Relaxed structures from a DFT study of Ta((CH3)3CN)(NH3) adsorbed on N-terminated ε-TaN(10-11)

They can include metastable forms and reference structures, such as a clean host or a free molecule. Learned potentials proposed many of the starting structures, and made any amorphous part.

A slab (C4H12N50Ta49), relaxed in rev-vdW-DF2 with the first 56 atoms held:
115
Lattice="10.7408 0 0 0 10.4199 0 0 0 27.5" pbc="T T F"
N 3.712 1.023 6
N 9.083 3.628 6
N 3.712 6.233 6
N 9.083 8.838 6
Ta 5.541 0 6.553
Ta 0.17 2.605 6.553
Ta 5.541 5.21 6.553
Ta 0.17 7.815 6.553
Ta 2.224 0 6.961
N 7.594 0.559 6.961
Ta 7.594 2.605 6.961
N 2.224 3.164 6.961
Ta 2.224 5.21 6.961
N 7.594 5.769 6.961
Ta 7.594 7.815 6.961
N 2.224 8.374 6.961
Ta 9.648 0 7.369
Ta 4.277 2.605 7.369
Ta 9.648 5.21 7.369
Ta 4.277 7.815 7.369
N 0.735 1.023 7.922
N 6.106 3.628 7.922
N 0.735 6.233 7.922
N 6.106 8.838 7.922
N 5.292 1.023 8.447
N 10.662 3.628 8.447
N 5.292 6.233 8.447
N 10.662 8.838 8.447
Ta 7.12 0 9
Ta 1.75 2.605 9
Ta 7.12 5.21 9
Ta 1.75 7.815 9
Ta 3.803 0 9.408
N 9.174 0.559 9.408
Ta 9.174 2.605 9.408
N 3.803 3.164 9.408
Ta 3.803 5.21 9.408
N 9.174 5.769 9.408
Ta 9.174 7.815 9.408
N 3.803 8.374 9.408
Ta 0.486 0 9.816
Ta 5.857 2.605 9.816
Ta 0.486 5.21 9.816
Ta 5.857 7.815 9.816
N 2.315 1.023 10.369
N 7.685 3.628 10.369
N 2.315 6.233 10.369
N 7.685 8.838 10.369
N 6.872 1.023 10.894
N 1.501 3.628 10.894
N 6.872 6.233 10.894
N 1.501 8.838 10.894
Ta 8.7 0 11.447
Ta 3.33 2.605 11.447
Ta 8.7 5.21 11.447
Ta 3.33 7.815 11.447
Ta 5.381 0.005 11.849
N 5.392 8.389 11.832
N 0.007 0.547 11.854
Ta 0.022 2.586 11.856
N 5.387 3.167 11.858
Ta 5.391 5.207 11.863
N 0.012 5.759 11.856
Ta 0.015 7.8 11.852
Ta 7.45 7.801 12.246
Ta 2.062 0.002 12.266
Ta 7.443 2.602 12.276
Ta 2.066 5.204 12.27
N 3.893 1.027 12.805
N 9.282 3.622 12.794
N 3.891 6.239 12.789
N 9.275 8.832 12.786
N 8.431 6.188 13.342
N 3.033 8.829 13.339
N 8.389 0.97 13.379
N 3.057 3.622 13.351
Ta 4.976 2.641 13.938
Ta 10.355 5.199 13.926
Ta 4.912 7.863 13.876
Ta 10.362 10.405 13.919
N 6.981 8.382 14.198
N 1.626 0.578 14.322
Ta 1.512 2.594 14.27
N 7.017 3.205 14.307
Ta 6.896 5.204 14.296
N 1.639 5.791 14.338
Ta 1.495 7.799 14.282
Ta 6.867 0.021 14.411
Ta 3.716 0.05 14.604
Ta 9.109 2.606 14.617
Ta 3.751 5.289 14.598
Ta 9.086 7.779 14.652
N 5.327 1.053 15.191
N 0.027 3.567 15.159
N 10.738 8.771 15.178
N 5.405 6.278 15.3
Ta 6.577 7.896 16.118
H 9.121 1.329 16.431
H 7.397 2.079 16.517
N 7.298 9.681 16.484
C 8.205 1.554 17.06
C 7.696 0.176 17.562
H 7.456 5.939 17.72
H 9.686 9.719 17.704
H 5.66 0.876 17.857
H 8.53 2.184 17.902
N 6.699 6.578 18.005
H 5.858 6.008 18.147
C 8.83 9.933 18.362
C 6.47 0.436 18.456
H 8.485 8.979 18.789
H 6.967 7.004 18.896
H 6.109 9.908 18.885
H 9.163 0.161 19.188
H 6.723 1.119 19.282

A slab (C4H12N50Ta49), relaxed in rev-vdW-DF2 with the first 56 atoms held:
115
Lattice="10.7408 0 0 0 10.4199 0 0 0 27.5" pbc="T T F"
N 3.712 1.023 6
N 9.083 3.628 6
N 3.712 6.233 6
N 9.083 8.838 6
Ta 5.541 0 6.553
Ta 0.17 2.605 6.553
Ta 5.541 5.21 6.553
Ta 0.17 7.815 6.553
Ta 2.224 0 6.961
N 7.594 0.559 6.961
Ta 7.594 2.605 6.961
N 2.224 3.164 6.961
Ta 2.224 5.21 6.961
N 7.594 5.769 6.961
Ta 7.594 7.815 6.961
N 2.224 8.374 6.961
Ta 9.648 0 7.369
Ta 4.277 2.605 7.369
Ta 9.648 5.21 7.369
Ta 4.277 7.815 7.369
N 0.735 1.023 7.922
N 6.106 3.628 7.922
N 0.735 6.233 7.922
N 6.106 8.838 7.922
N 5.292 1.023 8.447
N 10.662 3.628 8.447
N 5.292 6.233 8.447
N 10.662 8.838 8.447
Ta 7.12 0 9
Ta 1.75 2.605 9
Ta 7.12 5.21 9
Ta 1.75 7.815 9
Ta 3.803 0 9.408
N 9.174 0.559 9.408
Ta 9.174 2.605 9.408
N 3.803 3.164 9.408
Ta 3.803 5.21 9.408
N 9.174 5.769 9.408
Ta 9.174 7.815 9.408
N 3.803 8.374 9.408
Ta 0.486 0 9.816
Ta 5.857 2.605 9.816
Ta 0.486 5.21 9.816
Ta 5.857 7.815 9.816
N 2.315 1.023 10.369
N 7.685 3.628 10.369
N 2.315 6.233 10.369
N 7.685 8.838 10.369
N 6.872 1.023 10.894
N 1.501 3.628 10.894
N 6.872 6.233 10.894
N 1.501 8.838 10.894
Ta 8.7 0 11.447
Ta 3.33 2.605 11.447
Ta 8.7 5.21 11.447
Ta 3.33 7.815 11.447
N 0.018 0.577 11.802
Ta 5.386 5.203 11.845
Ta 0.009 2.61 11.863
N 5.387 3.162 11.857
N 0.011 5.757 11.872
Ta 0.026 7.796 11.86
N 5.383 8.374 11.857
Ta 5.393 10.415 11.852
Ta 7.444 2.614 12.274
Ta 2.061 5.207 12.267
Ta 7.439 7.809 12.266
Ta 2.081 10.41 12.259
N 3.918 1.025 12.791
N 9.255 3.633 12.821
N 3.897 6.23 12.79
N 9.284 8.829 12.809
N 8.423 0.98 13.333
N 3.042 3.609 13.332
N 3.039 8.796 13.341
N 8.412 6.211 13.367
Ta 10.384 0.009 13.837
Ta 4.98 2.615 13.937
Ta 4.961 7.84 13.927
Ta 10.328 5.185 13.956
N 1.658 0.588 14.314
Ta 1.5 2.602 14.265
N 6.981 3.22 14.28
Ta 6.852 5.218 14.256
N 1.61 5.797 14.322
Ta 1.487 7.813 14.294
N 6.976 8.411 14.292
Ta 6.955 0.002 14.453
Ta 3.756 0.019 14.595
Ta 3.715 5.248 14.595
Ta 9.048 2.484 14.691
Ta 9.01 7.918 14.657
N 5.344 0.992 15.195
N 10.723 3.517 15.177
N 5.361 6.191 15.163
N 0.033 8.872 15.278
N 8.136 1.152 16.14
Ta 9.588 10.159 16.388
H 1.499 10.407 16.56
H 6.01 2.816 16.871
H 7.548 3.677 17.167
N 0.89 10.299 17.402
H 5.813 0.323 17.468
C 7.63 1.52 17.522
C 6.894 2.861 17.519
H 1.209 9.436 17.857
H 1.082 0.663 18.035
C 6.717 0.419 18.082
H 9.589 2.379 18.055
H 7.228 9.858 18.082
C 8.861 1.651 18.449
H 6.57 3.106 18.544
H 9.37 0.671 18.608
H 6.424 0.656 19.118
H 8.552 1.967 19.457

A slab (C4H12N50Ta49), relaxed in rev-vdW-DF2 with the first 56 atoms held:
115
Lattice="10.7408 0 0 0 10.4199 0 0 0 27.5" pbc="T T F"
N 3.712 1.023 6
N 9.083 3.628 6
N 3.712 6.233 6
N 9.083 8.838 6
Ta 5.541 0 6.553
Ta 0.17 2.605 6.553
Ta 5.541 5.21 6.553
Ta 0.17 7.815 6.553
Ta 2.224 0 6.961
N 7.594 0.559 6.961
Ta 7.594 2.605 6.961
N 2.224 3.164 6.961
Ta 2.224 5.21 6.961
N 7.594 5.769 6.961
Ta 7.594 7.815 6.961
N 2.224 8.374 6.961
Ta 9.648 0 7.369
Ta 4.277 2.605 7.369
Ta 9.648 5.21 7.369
Ta 4.277 7.815 7.369
N 0.735 1.023 7.922
N 6.106 3.628 7.922
N 0.735 6.233 7.922
N 6.106 8.838 7.922
N 5.292 1.023 8.447
N 10.662 3.628 8.447
N 5.292 6.233 8.447
N 10.662 8.838 8.447
Ta 7.12 0 9
Ta 1.75 2.605 9
Ta 7.12 5.21 9
Ta 1.75 7.815 9
Ta 3.803 0 9.408
N 9.174 0.559 9.408
Ta 9.174 2.605 9.408
N 3.803 3.164 9.408
Ta 3.803 5.21 9.408
N 9.174 5.769 9.408
Ta 9.174 7.815 9.408
N 3.803 8.374 9.408
Ta 0.486 0 9.816
Ta 5.857 2.605 9.816
Ta 0.486 5.21 9.816
Ta 5.857 7.815 9.816
N 2.315 1.023 10.369
N 7.685 3.628 10.369
N 2.315 6.233 10.369
N 7.685 8.838 10.369
N 6.872 1.023 10.894
N 1.501 3.628 10.894
N 6.872 6.233 10.894
N 1.501 8.838 10.894
Ta 8.7 0 11.447
Ta 3.33 2.605 11.447
Ta 8.7 5.21 11.447
Ta 3.33 7.815 11.447
N 0.004 0.549 11.85
N 5.393 3.17 11.828
Ta 0.024 7.793 11.85
Ta 0.013 2.595 11.852
Ta 5.385 5.209 11.859
N 0.013 5.755 11.859
N 5.382 8.365 11.86
Ta 5.399 10.406 11.873
Ta 7.45 2.587 12.269
Ta 2.063 5.215 12.265
Ta 7.437 7.809 12.272
Ta 2.063 10.412 12.273
N 3.886 1.019 12.785
N 9.273 3.636 12.778
N 3.895 6.24 12.803
N 9.278 8.829 12.789
N 3.027 3.61 13.326
N 8.41 6.201 13.337
N 8.427 0.969 13.396
N 3.057 8.834 13.367
Ta 4.904 2.644 13.846
Ta 10.343 5.194 13.938
Ta 4.971 7.835 13.949
Ta 10.363 10.404 13.916
N 6.977 3.173 14.242
Ta 1.49 2.583 14.273
Ta 6.867 5.214 14.317
N 1.628 5.784 14.32
Ta 1.505 7.799 14.271
N 7.011 8.379 14.337
Ta 6.868 10.377 14.287
N 1.64 0.569 14.351
Ta 3.744 0.086 14.604
Ta 3.722 5.228 14.596
Ta 9.103 7.822 14.587
Ta 9.073 2.585 14.728
N 0.021 3.562 15.169
N 5.355 6.214 15.204
N 0.013 8.778 15.159
N 5.438 1.094 15.321
Ta 6.379 2.744 16.153
N 8.224 2.03 16.505
H 5.559 5.165 17.043
H 10.406 0.517 17.168
H 8.949 9.935 17.265
N 5.922 4.4 17.653
C 9.5 0.328 17.763
C 8.636 1.587 17.856
H 10.302 2.983 17.88
H 6.779 4.77 18.084
H 6.804 0.448 18.213
H 5.242 4.224 18.403
C 9.438 2.722 18.508
H 8.822 3.63 18.616
C 7.376 1.265 18.68
H 6.719 2.153 18.779
H 9.797 10.408 18.768
H 9.793 2.423 19.507
H 7.63 0.962 19.708

A slab (C4H12N50Ta49), relaxed in rev-vdW-DF2 with the first 56 atoms held:
115
Lattice="10.7408 0 0 0 10.4199 0 0 0 27.5" pbc="T T F"
N 3.712 1.023 6
N 9.083 3.628 6
N 3.712 6.233 6
N 9.083 8.838 6
Ta 5.541 0 6.553
Ta 0.17 2.605 6.553
Ta 5.541 5.21 6.553
Ta 0.17 7.815 6.553
Ta 2.224 0 6.961
N 7.594 0.559 6.961
Ta 7.594 2.605 6.961
N 2.224 3.164 6.961
Ta 2.224 5.21 6.961
N 7.594 5.769 6.961
Ta 7.594 7.815 6.961
N 2.224 8.374 6.961
Ta 9.648 0 7.369
Ta 4.277 2.605 7.369
Ta 9.648 5.21 7.369
Ta 4.277 7.815 7.369
N 0.735 1.023 7.922
N 6.106 3.628 7.922
N 0.735 6.233 7.922
N 6.106 8.838 7.922
N 5.292 1.023 8.447
N 10.662 3.628 8.447
N 5.292 6.233 8.447
N 10.662 8.838 8.447
Ta 7.12 0 9
Ta 1.75 2.605 9
Ta 7.12 5.21 9
Ta 1.75 7.815 9
Ta 3.803 0 9.408
N 9.174 0.559 9.408
Ta 9.174 2.605 9.408
N 3.803 3.164 9.408
Ta 3.803 5.21 9.408
N 9.174 5.769 9.408
Ta 9.174 7.815 9.408
N 3.803 8.374 9.408
Ta 0.486 0 9.816
Ta 5.857 2.605 9.816
Ta 0.486 5.21 9.816
Ta 5.857 7.815 9.816
N 2.315 1.023 10.369
N 7.685 3.628 10.369
N 2.315 6.233 10.369
N 7.685 8.838 10.369
N 6.872 1.023 10.894
N 1.501 3.628 10.894
N 6.872 6.233 10.894
N 1.501 8.838 10.894
Ta 8.7 0 11.447
Ta 3.33 2.605 11.447
Ta 8.7 5.21 11.447
Ta 3.33 7.815 11.447
N 0.005 0.549 11.848
N 5.394 3.17 11.828
Ta 0.024 7.793 11.85
Ta 0.012 2.595 11.853
Ta 5.386 5.209 11.858
N 0.013 5.755 11.859
N 5.382 8.366 11.86
Ta 5.399 10.407 11.874
Ta 7.449 2.587 12.27
Ta 2.063 5.215 12.264
Ta 7.437 7.81 12.273
Ta 2.063 10.411 12.272
N 3.885 1.02 12.785
N 9.272 3.635 12.782
N 3.895 6.24 12.803
N 9.278 8.828 12.788
N 3.027 3.611 13.325
N 8.41 6.202 13.336
N 8.427 0.967 13.393
N 3.058 8.834 13.366
Ta 4.904 2.646 13.848
Ta 10.342 5.193 13.939
Ta 4.971 7.836 13.949
Ta 10.366 10.404 13.913
N 6.979 3.171 14.245
N 1.642 0.568 14.348
Ta 1.491 2.582 14.271
Ta 6.868 5.213 14.317
N 1.628 5.784 14.319
Ta 1.505 7.799 14.271
N 7.012 8.385 14.338
Ta 6.865 10.382 14.287
Ta 3.742 0.086 14.604
Ta 3.721 5.229 14.594
Ta 9.105 7.819 14.585
Ta 9.079 2.574 14.73
N 0.021 3.559 15.167
N 5.354 6.214 15.202
N 0.013 8.78 15.161
N 5.429 1.096 15.323
Ta 6.379 2.745 16.157
N 8.202 1.962 16.48
H 5.515 5.173 17.02
H 9.59 10.083 17.017
H 7.849 9.812 17.317
N 5.918 4.425 17.626
H 10.661 1.855 17.654
C 8.759 10.309 17.699
C 8.543 1.403 17.807
H 6.782 4.828 18.011
H 6.413 1.314 18.334
C 9.819 2.075 18.327
H 9.698 3.169 18.361
H 5.278 4.243 18.409
H 8.993 9.888 18.69
C 7.372 1.664 18.776
H 7.298 2.728 19.045
H 10.066 1.71 19.336
H 7.491 1.099 19.713

A slab (C4H12N50Ta49), relaxed in rev-vdW-DF2 with the first 56 atoms held:
115
Lattice="10.7408 0 0 0 10.4199 0 0 0 27.5" pbc="T T F"
N 3.712 1.023 6
N 9.083 3.628 6
N 3.712 6.233 6
N 9.083 8.838 6
Ta 5.541 0 6.553
Ta 0.17 2.605 6.553
Ta 5.541 5.21 6.553
Ta 0.17 7.815 6.553
Ta 2.224 0 6.961
N 7.594 0.559 6.961
Ta 7.594 2.605 6.961
N 2.224 3.164 6.961
Ta 2.224 5.21 6.961
N 7.594 5.769 6.961
Ta 7.594 7.815 6.961
N 2.224 8.374 6.961
Ta 9.648 0 7.369
Ta 4.277 2.605 7.369
Ta 9.648 5.21 7.369
Ta 4.277 7.815 7.369
N 0.735 1.023 7.922
N 6.106 3.628 7.922
N 0.735 6.233 7.922
N 6.106 8.838 7.922
N 5.292 1.023 8.447
N 10.662 3.628 8.447
N 5.292 6.233 8.447
N 10.662 8.838 8.447
Ta 7.12 0 9
Ta 1.75 2.605 9
Ta 7.12 5.21 9
Ta 1.75 7.815 9
Ta 3.803 0 9.408
N 9.174 0.559 9.408
Ta 9.174 2.605 9.408
N 3.803 3.164 9.408
Ta 3.803 5.21 9.408
N 9.174 5.769 9.408
Ta 9.174 7.815 9.408
N 3.803 8.374 9.408
Ta 0.486 0 9.816
Ta 5.857 2.605 9.816
Ta 0.486 5.21 9.816
Ta 5.857 7.815 9.816
N 2.315 1.023 10.369
N 7.685 3.628 10.369
N 2.315 6.233 10.369
N 7.685 8.838 10.369
N 6.872 1.023 10.894
N 1.501 3.628 10.894
N 6.872 6.233 10.894
N 1.501 8.838 10.894
Ta 8.7 0 11.447
Ta 3.33 2.605 11.447
Ta 8.7 5.21 11.447
Ta 3.33 7.815 11.447
N 0.006 0.549 11.843
Ta 0.014 2.594 11.847
N 5.394 3.163 11.845
Ta 0.023 7.794 11.849
Ta 5.39 0 11.86
Ta 5.395 5.198 11.862
N 0.012 5.756 11.857
N 5.386 8.377 11.858
Ta 7.456 2.59 12.289
Ta 2.066 5.22 12.266
Ta 7.441 7.814 12.268
Ta 2.056 10.408 12.257
N 3.876 1.021 12.784
N 9.276 3.63 12.797
N 3.905 6.235 12.804
N 9.279 8.825 12.788
N 3.035 3.623 13.328
N 8.397 6.2 13.342
N 3.045 8.819 13.336
N 8.432 0.978 13.368
Ta 4.884 2.64 13.879
Ta 10.363 5.202 13.93
Ta 4.977 7.848 13.936
Ta 10.352 10.409 13.91
Ta 1.506 2.575 14.25
Ta 6.861 0.002 14.306
N 1.614 0.551 14.332
N 7 3.161 14.341
Ta 6.853 5.232 14.304
N 1.637 5.806 14.32
Ta 1.497 7.815 14.275
N 7.025 8.405 14.334
Ta 3.679 0.05 14.581
Ta 3.729 5.25 14.605
Ta 9.093 7.837 14.593
Ta 9.111 2.577 14.73
N 0.079 3.587 15.136
N 5.375 6.238 15.158
N 10.738 8.786 15.167
N 5.296 1.032 15.293
Ta 6.609 2.334 16.158
N 8.473 2.605 16.733
H 0.324 1.634 17.055
H 4.269 2.45 17.503
H 10.594 4.111 17.477
H 9.883 0.404 17.555
C 10.336 1.367 17.835
N 5.154 2.173 17.955
C 9.264 2.461 17.973
H 5.031 1.22 18.318
C 9.924 3.811 18.294
H 9.155 4.589 18.413
H 5.305 2.8 18.749
H 0.137 1.24 18.787
H 7.807 1.127 18.904
C 8.326 2.074 19.128
H 10.503 3.738 19.23
H 7.583 2.871 19.294
H 8.888 1.937 20.065
